Relaxed point defects in Ti5As6O25 (R-3)

Each is one defect in a periodic cell, named by the atoms that it adds and removes. Nearby atoms may have rearranged, and its site needn't be the most stable one. Unless it was free, the lattice is the bulk crystal's, which may come from another functional.

One O vacancy (As18O74Ti15), relaxed in HSE06:
107
Lattice="-4.3384 -2.5048 -8.8828 -8.6767 -5.0095 8.8828 0 15.0285 0" pbc="T T T"
O -3.896 11.122 -7.728
O -3.457 1.078 -6.766
O -6.053 2.418 -6.815
O -3.55 4.02 -6.828
As -6.668 -2.36 -6.432
As -3.227 10.432 -6.358
Ti -4.335 2.494 -6.207
O -3.092 6.519 -5.855
O -5.82 6.947 -5.869
O -4.109 9.098 -5.926
O -5.776 -3.171 -5.278
O -4.134 -0.99 -5.267
O -7.426 4.103 -5.241
O -2.99 11.58 -5.183
Ti -4.342 7.519 -4.845
O -4.331 2.531 -4.399
Ti -4.365 -2.422 -4.111
Ti -8.69 5.027 -4.035
O -2.883 8.162 -3.658
O -5.591 8.465 -3.659
O -8.823 -1.551 -3.641
O -7.238 0.672 -3.645
O -4.506 5.966 -3.637
O -5.616 -1.502 -3.035
O -8.927 3.454 -3.015
O -7.202 5.6 -3.017
O -9.934 6.011 -2.972
O -4.565 10.986 -3.031
O -2.908 13.149 -2.98
Ti -8.66 -4.981 -2.677
Ti -4.324 2.519 -2.634
As -1.326 12.964 -2.582
As -9.958 -1.94 -2.481
As -6.342 -0.116 -2.476
As -9.721 2.099 -2.47
As -5.632 5.568 -2.468
As -2.007 7.352 -2.489
As -5.365 9.648 -2.496
O -9.592 -3.559 -2.056
O -9.444 8.533 -2.075
O -6.966 10.114 -2.073
O -5.115 0.995 -2.043
O -2.613 2.604 -2.016
O -5.256 3.956 -2.036
O -9.896 -1.017 -1.103
O -7.181 -0.517 -1.103
O -8.96 1.585 -1.09
O -5.564 6.496 -1.095
O -2.843 6.985 -1.107
O -4.631 9.09 -1.11
O -1.184 13.825 -1.124
O -11.473 7.094 -1.03
Ti -0.122 14.872 -0.141
Ti -8.678 0.004 0.002
Ti -4.349 7.535 -0.008
O -8.384 -1.569 1.085
O -10.168 0.542 1.107
O -1.447 0.526 1.084
O -7.444 1.017 1.1
O -4.051 5.965 1.094
O -5.844 8.065 1.096
O -3.133 8.569 1.097
O -6.045 -2.591 2.048
O -3.553 -0.965 1.998
O -7.708 3.561 2.028
O -7.892 6.531 2.046
O -10.343 4.894 2.064
O -3.412 11.109 2.053
As -11.758 -5.675 2.26
As -7.631 -2.094 2.467
As -11.015 0.131 2.476
As -7.368 1.94 2.474
As -3.291 5.434 2.47
As -6.689 7.681 2.472
As -3.057 9.485 2.476
Ti -4.337 -2.48 2.633
Ti -8.628 4.99 2.635
O -8.468 -3.42 3.011
O -3.064 1.531 2.996
O -5.798 1.906 3.023
O -4.119 4.092 3.015
O -7.459 9.054 2.99
O -10.214 -5.539 3.059
O -7.395 -0.926 3.636
O -10.096 -0.647 3.636
O -8.5 1.57 3.643
O -5.798 6.909 3.653
O -4.182 9.107 3.65
Ti -8.765 -5.008 3.987
Ti -4.325 2.522 4.036
O -4.328 -2.459 4.414
O -8.619 4.955 4.42
Ti -8.671 -0.009 4.839
O -5.611 3.435 5.244
O -8.844 8.399 5.211
O -9.968 -4.099 5.283
O -7.276 10.663 5.261
O -8.872 -1.586 5.901
O -7.192 0.589 5.855
O -9.944 0.955 5.851
Ti -8.658 4.941 6.2
As -9.718 -2.916 6.426
As -6.34 9.919 6.405
O -9.422 3.429 6.811
O -6.975 5.086 6.839
O -9.665 6.35 6.754
O -8.986 -3.503 7.815
